Relaxed point defects in V6Fe7 (R-3m)

Each is one defect in a periodic cell, named by the atoms that it adds and removes. Nearby atoms may have rearranged, and its site needn't be the most stable one. Unless it was free, the lattice is the bulk crystal's, which may come from another functional.

Nb in place of one V atom (Fe28NbV23, net moment 32.5 μB), relaxed in r2SCAN:
52
Lattice="9.3882 0 0 -4.6941 8.1304 0 4.6941 -2.7101 8.396" pbc="T T T"
Fe -2.316 4.083 0.001
Fe 2.325 4.083 0.001
Fe 0.005 8.102 0.001
V 0.005 2.717 0.45
Nb 4.699 2.713 0.452
V -2.339 6.776 0.45
V 2.347 6.775 0.451
Fe 1.18 0.681 1.939
Fe 8.217 0.681 1.939
Fe 4.699 6.776 1.939
Fe 3.518 0.673 1.956
Fe 5.879 0.673 1.957
Fe 2.342 2.71 1.956
Fe 7.055 2.71 1.956
Fe -1.159 4.751 1.963
Fe 1.169 4.751 1.963
Fe 3.522 4.755 1.957
Fe 5.875 4.755 1.956
Fe 0.004 6.767 1.963
V 0.005 2.71 3.085
V 4.7 2.713 3.119
V -2.344 6.779 3.085
V 2.355 6.78 3.086
V 4.699 -0.001 4.219
V 9.394 0.003 4.207
V 2.351 1.357 4.18
V 7.048 1.356 4.181
V 2.349 4.07 4.219
V 7.048 4.069 4.218
V 0.004 5.422 4.187
V 4.698 5.426 4.181
V 7.046 -1.352 5.323
V 11.741 -1.352 5.322
V 4.7 2.713 5.322
V 9.394 2.713 5.322
Fe 9.393 -1.353 6.434
Fe 4.699 -1.348 6.444
Fe 3.531 0.678 6.448
Fe 5.867 0.678 6.448
Fe 8.219 0.681 6.434
Fe 10.566 0.68 6.433
Fe 2.353 2.719 6.448
Fe 7.045 2.719 6.448
Fe 1.182 4.743 6.444
Fe 3.521 4.742 6.449
Fe 5.877 4.742 6.448
Fe 8.216 4.743 6.444
V 7.013 -1.371 7.933
V 11.774 -1.372 7.932
V 9.393 2.752 7.932
V 4.698 2.712 7.975
Fe 4.699 -2.707 8.388

Nb in place of one Fe atom (Fe27NbV24, net moment 29.3 μB), relaxed in r2SCAN:
52
Lattice="9.3882 0 0 -4.6941 8.1304 0 4.6941 -2.7101 8.396" pbc="T T T"
Nb 0 0 0
Fe 4.694 0 0
Fe -2.347 4.065 0
Fe 2.347 4.065 0
V 0 2.797 0.45
V -2.272 6.732 0.45
V 2.272 6.732 0.45
V 4.694 2.71 0.483
Fe 3.517 0.68 1.948
Fe 5.871 0.68 1.948
Fe 2.348 2.706 1.948
Fe 7.04 2.706 1.948
Fe -1.17 4.745 1.947
Fe 1.17 4.745 1.947
Fe 3.525 4.744 1.948
Fe 5.863 4.744 1.948
Fe 0 6.772 1.947
Fe 1.2 0.693 2.019
Fe 8.188 0.693 2.019
Fe 4.694 6.745 2.019
V 0 2.708 3.077
V 4.694 2.71 3.084
V -2.349 6.776 3.077
V 2.349 6.776 3.077
V 0 5.42 4.145
V 4.694 0.006 4.206
V 2.352 1.358 4.19
V 7.036 1.358 4.19
V 2.352 4.062 4.206
V 7.036 4.062 4.206
V 4.694 5.414 4.19
V 9.388 0 4.251
V 7.04 -1.356 5.319
V 11.737 -1.356 5.319
V 4.694 2.71 5.312
V 9.388 2.712 5.319
Fe 9.388 -1.351 6.449
Fe 4.694 -1.325 6.377
Fe 3.525 0.676 6.448
Fe 5.863 0.676 6.448
Fe 8.218 0.676 6.449
Fe 10.558 0.676 6.449
Fe 2.348 2.715 6.448
Fe 7.04 2.715 6.448
Fe 1.2 4.728 6.377
Fe 3.517 4.74 6.448
Fe 5.871 4.74 6.448
Fe 8.188 4.728 6.377
V 7.116 -1.312 7.946
V 11.66 -1.312 7.946
V 9.388 2.623 7.946
V 4.694 2.71 7.913
